Relaxed surfaces of In2S (R-3m)

Miller indices refer to the conventional cell with roughly a = 4.0 Å, c = 34.3 Å. A slab's termination, or an adsorbate's site, needn't be the most stable one. Unless it was free, the lattice is the bulk crystal's, which may come from another functional.

A (10-17) slab (28 In and 14 S atoms), relaxed in r2SCAN+rVV10:
42
Lattice="3.8873 0 0 -1.9437 13.747 0 0 0 33.4345" pbc="T T F"
In 1.943 9.917 7.099
In 0 0.206 7.486
S 0 11.903 7.561
In 0.001 4.444 9.068
In 0.003 8.438 9.526
S 1.947 6.527 9.682
In 1.944 1.894 10.092
In -0.001 11.594 10.192
S 1.943 13.656 10.348
In 1.945 6.317 12.275
In 0.001 3.83 12.417
In 1.943 10.416 12.438
S 0.002 8.267 12.474
S 1.943 1.843 12.878
In 1.942 13.598 13.055
S 0.001 4.011 15.131
In 0 8.2 15.191
In 1.944 5.85 15.336
In -0.005 12.303 15.29
S 1.943 10.1 15.356
In 1.946 1.94 15.713
In 1.941 13.731 17.721
In 0.005 3.367 18.145
S 1.944 5.571 18.078
In 1.943 9.821 18.098
In 0 7.471 18.243
S -0.001 11.66 18.303
In 1.945 2.072 20.379
S 0.001 0.081 20.557
In 1.944 5.255 20.997
S -0.002 7.404 20.961
In -0.001 11.841 21.017
In 1.943 9.354 21.16
S 1.944 2.015 23.086
In 0.001 4.077 23.243
In 0 0.03 23.343
S 1.941 9.143 23.752
In -0.003 7.233 23.909
In -0.001 11.227 24.367
In 1.944 1.718 25.948
S 0 3.768 25.874
In 1.944 5.753 26.336

A (1 0 -1 13) slab (20 In and 10 S atoms), relaxed in r2SCAN+rVV10 with the first 12 atoms held:
30
Lattice="3.8873 0 0 -1.9437 18.4416 0 0 0 26.236" pbc="T T F"
In 0 11.519 11.289
In 0 2.801 11.556
S 1.944 0.953 12.111
S 1.944 9.499 12.066
In 0 7.652 12.62
In 1.944 17.375 12.888
In 1.944 14.182 13.348
In 1.944 5.464 13.616
S 0 12.162 14.125
S 0 3.616 14.17
In 1.944 10.315 14.68
In 1.944 1.597 14.947
In 0 6.339 7.253
S 1.944 4.46 8.002
In 0 2.444 8.297
In 1.944 8.984 9.289
In 0 18.398 9.448
S 0 6.999 10.047
S 1.944 16.631 10.306
In 1.944 5.033 10.534
In 0 14.723 10.883
In 0 16.834 15.353
In 0 8.082 15.702
S 1.944 14.926 15.93
S 1.944 6.117 16.189
In 0 13.159 16.788
In 0 4.131 16.947
In 1.944 10.672 17.939
S 0 8.656 18.234
In 1.944 6.776 18.983

A (1 0 -1 10) slab (32 In and 16 S atoms), relaxed in r2SCAN+rVV10:
48
Lattice="3.8873 0 0 0 15.9124 0 0 0 32.731" pbc="T T F"
In 0 3.64 7.429
S 1.944 1.64 7.824
In 0 15.515 7.889
In 0 11.923 7.955
In 0 7.931 8.117
S 1.944 9.97 8.492
In 1.944 5.755 9.765
S 0 3.815 10.306
In 1.944 14.475 10.432
In 1.944 1.765 10.463
S 0 12.35 10.878
In 1.944 10.366 11.056
In 0 7.96 11.692
S 1.944 6.076 12.556
In 0 0.927 12.879
In 0 4.138 12.991
S 1.944 14.676 13.316
In 0 12.795 13.533
In 1.944 10.52 14.148
S 0 8.686 14.31
In 1.944 6.739 15.275
In 1.944 3.218 15.392
S 0 1.062 15.866
In 1.944 15.078 16.085
In 0 12.705 16.646
S 1.944 10.808 16.865
In 0 8.652 17.339
In 0 5.132 17.456
S 1.944 3.184 18.421
In 0 1.35 18.583
In 1.944 14.988 19.198
S 0 13.107 19.415
In 1.944 7.732 19.74
In 1.944 10.944 19.852
S 0 5.795 20.175
In 1.944 3.91 21.039
In 0 1.505 21.675
S 1.944 15.433 21.853
In 0 10.105 22.268
In 0 13.308 22.299
S 1.944 8.056 22.425
In 0 6.115 22.966
S 0 1.901 24.239
In 1.944 3.94 24.614
In 1.944 12.268 24.842
In 1.944 15.86 24.776
S 0 10.231 24.907
In 1.944 8.231 25.302

A (10-17) slab (20 In and 10 S atoms), relaxed in r2SCAN+rVV10 with the first 6 atoms held:
30
Lattice="3.8873 0 0 -1.9437 13.747 0 0 0 25.9083" pbc="T T F"
In 0 12.155 12.696
In 0 8.066 12.807
S 1.944 9.995 12.832
S 0 3.752 13.077
In 1.944 5.681 13.101
In 1.944 1.592 13.213
In 0 8.073 7.083
In 1.943 1.556 7.385
In 0 4.092 7.378
S 1.944 6.006 7.354
In -0.001 11.361 7.727
S 1.943 13.372 7.734
In 1.943 6.098 10.012
S 0.004 8.076 10.035
In 1.938 10.215 10.001
S 1.943 1.81 10.23
In 0 3.666 10.335
In 1.944 13.373 10.409
In 0 0.374 15.499
In 1.944 10.081 15.574
S 0 11.937 15.678
In 0.005 3.532 15.908
S 1.94 5.671 15.873
In 0 7.649 15.896
S 0 0.376 18.174
In 1.944 2.386 18.181
In 1.944 9.655 18.531
In 0 12.191 18.523
S 0 7.741 18.555
In 1.944 5.674 18.826

A (1 0 -1 19) slab (28 In and 14 S atoms), relaxed in r2SCAN+rVV10 with the first 22 atoms held:
42
Lattice="3.8873 0 0 -1.9437 24.1221 0 0 0 29.0855" pbc="T T F"
In 1.944 13.661 11.893
In 0 2.141 12.071
In 0 7.103 12.291
In 0 19.705 12.469
S 1.944 0.415 12.933
S 0 11.804 13.004
In 0 16.637 13.468
In 1.944 5.117 13.645
In 1.944 10.078 13.866
In 1.944 22.68 14.043
S 0 3.391 14.507
S 1.944 14.78 14.578
In 1.944 19.612 15.042
In 0 8.092 15.22
In 0 13.054 15.44
In 1.944 1.534 15.618
S 1.944 6.367 16.082
S 0 17.755 16.153
In 0 22.588 16.617
In 1.944 11.068 16.794
In 1.944 16.03 17.015
In 0 4.51 17.192
In 0 4.878 7.229
S 1.944 3.155 8.28
In 1.944 7.775 8.788
In 0 1.197 8.896
S 0 6.003 9.885
In 0 10.739 10.345
In 0 23.117 10.482
In 1.944 4.123 10.685
S 1.944 8.899 11.414
S 1.944 21.521 11.619
S 1.944 20.772 17.467
S 0 9.272 17.672
In 0 14.048 18.4
In 0 19.176 18.604
In 1.944 7.432 18.74
S 1.944 12.168 19.2
In 1.944 16.974 20.19
In 0 10.395 20.297
S 0 15.015 20.805
In 1.944 13.293 21.856

A (1 1 -2 12) slab (28 In and 14 S atoms), relaxed in r2SCAN+rVV10:
42
Lattice="6.733 0 0 2.2443 13.7011 0 0 0 25.258" pbc="T T F"
In 6.236 1.511 7.291
In 6.257 8.14 7.512
S 3.328 13.091 8.047
S 1.278 5.925 8.066
In 3.388 0.611 8.498
In 2.051 3.442 8.463
In 4.362 10.622 8.483
In 3.562 7.057 8.597
S 4.385 4.606 9.588
S 6.714 11.808 9.598
In 7.793 9.359 10.039
In 5.705 2.379 10.172
In 6.665 6.185 10.365
In 2.217 13.161 10.42
S 1.123 3.688 11.154
S 3.239 10.696 11.234
In 2.376 1.189 11.488
In 4.261 8.128 11.49
In 3.412 5.048 12.023
In 5.614 12.001 11.98
S 6.569 9.519 12.589
S 4.653 2.442 12.669
In 7.81 6.913 13.235
In 7.852 13.661 13.278
In 6.96 3.833 13.768
In 2.112 10.772 13.77
S 1.25 1.265 14.024
S 3.366 8.273 14.104
In 4.516 12.502 14.838
In 4.556 5.776 14.893
In 5.517 9.582 15.086
In 3.429 2.602 15.219
S 4.508 0.153 15.66
S 6.837 7.355 15.67
In 0.927 4.904 16.661
In 6.859 1.339 16.775
In 2.437 8.519 16.795
In 7.834 11.35 16.76
S 3.211 6.036 17.192
S 3.405 12.572 17.211
In 4.964 3.822 17.746
In 4.986 10.451 17.967

A (1 0 -1 16) slab (24 In and 12 S atoms), relaxed in r2SCAN+rVV10 with the first 18 atoms held:
36
Lattice="3.8873 0 0 0 21.205 0 0 0 27.8999" pbc="T T F"
S 1.944 9.152 11.722
In 1.944 17.071 11.774
In 0 2.436 11.865
In 0 7.367 12.453
In 1.944 13.937 12.543
S 1.944 0.651 12.596
S 0 12.003 13.513
In 0 19.921 13.566
In 1.944 5.286 13.656
In 1.944 10.218 14.244
In 0 16.788 14.334
S 0 3.501 14.387
S 1.944 14.853 15.304
In 1.944 1.567 15.357
In 0 8.137 15.447
In 0 13.068 16.035
In 1.944 19.638 16.125
S 1.944 6.352 16.178
In 0 5.51 7.229
S 1.944 3.718 8.155
In 0 1.725 8.612
In 1.944 8.288 9.012
S 0 6.437 9.97
In 1.944 20.611 10.043
In 1.944 4.513 10.627
In 0 11.162 10.809
S 0 18.94 11.066
S 0 17.769 16.834
In 0 4.342 17.091
In 1.944 10.991 17.273
S 0 9.067 17.93
In 1.944 16.098 17.857
In 1.944 7.216 18.888
In 0 13.779 19.288
S 1.944 11.786 19.745
In 0 9.994 20.67

A (1 0 -1 10) slab (20 In and 10 S atoms), relaxed in r2SCAN+rVV10:
30
Lattice="3.8873 0 0 0 15.9124 0 0 0 26.2305" pbc="T T F"
In 0 7.405 7.057
In 0 3.379 7.612
S 1.944 5.415 7.645
In 1.944 0.188 8.42
In 1.944 9.41 8.872
S 0 14.18 9.17
In 1.944 12.349 9.941
In 1.944 5.719 10.223
S 0 7.825 10.154
In 0 3.17 10.728
S 1.944 1.234 11.163
In 0 15.028 11.786
In 0 11.889 12.374
In 0 7.954 12.846
S 1.944 9.838 12.879
S 0 3.7 13.351
In 1.944 5.584 13.385
In 1.944 1.649 13.856
In 1.944 14.423 14.445
S 0 12.304 15.067
In 1.944 10.368 15.502
In 0 7.819 16.007
S 1.944 5.714 16.076
In 0 1.189 16.29
S 1.944 15.271 17.06
In 0 4.128 17.358
In 0 13.35 17.81
S 0 8.123 18.585
In 1.944 10.159 18.618
In 1.944 6.133 19.174

A (2 0 -2 11) slab (28 In and 14 S atoms), relaxed in r2SCAN+rVV10 with the first 18 atoms held:
42
Lattice="3.8873 0 0 -1.9437 25.7192 0 0 0 23.8207" pbc="T T F"
In 1.944 22.427 10.123
S 0 24.589 10.22
In 1.944 3.188 10.416
In 0 0.785 10.452
S 0 5.103 10.647
In 1.944 7.265 10.744
In 1.944 10.376 11.6
S 0 12.537 11.697
In 1.944 14.452 11.928
In 0 16.856 11.892
S 1.944 18.771 12.124
In 0 20.932 12.221
In 0 24.043 13.077
S 0 0.485 13.173
In 1.944 2.4 13.405
In 0 4.804 13.369
S 1.944 6.719 13.601
In 0 8.88 13.697
In 0 20.671 7.097
In 0 24.64 7.346
S 1.944 22.73 7.409
In 0 1.446 7.563
S 1.944 3.351 7.73
In 0 5.428 7.658
In 0 8.664 8.637
In 0 12.599 8.832
In 1.944 15.31 8.843
S 1.944 10.633 8.858
S 0 17.295 9.314
In 1.944 19.265 9.405
In 0 12.043 14.415
S 1.944 14.013 14.507
In 0 15.998 14.978
In 1.944 18.709 14.989
S 0 20.675 14.963
In 1.944 22.644 15.184
S 1.944 2.238 16.091
In 0 0.16 16.163
In 0 4.143 16.258
S 0 8.578 16.412
In 1.944 6.668 16.475
In 1.944 10.637 16.723
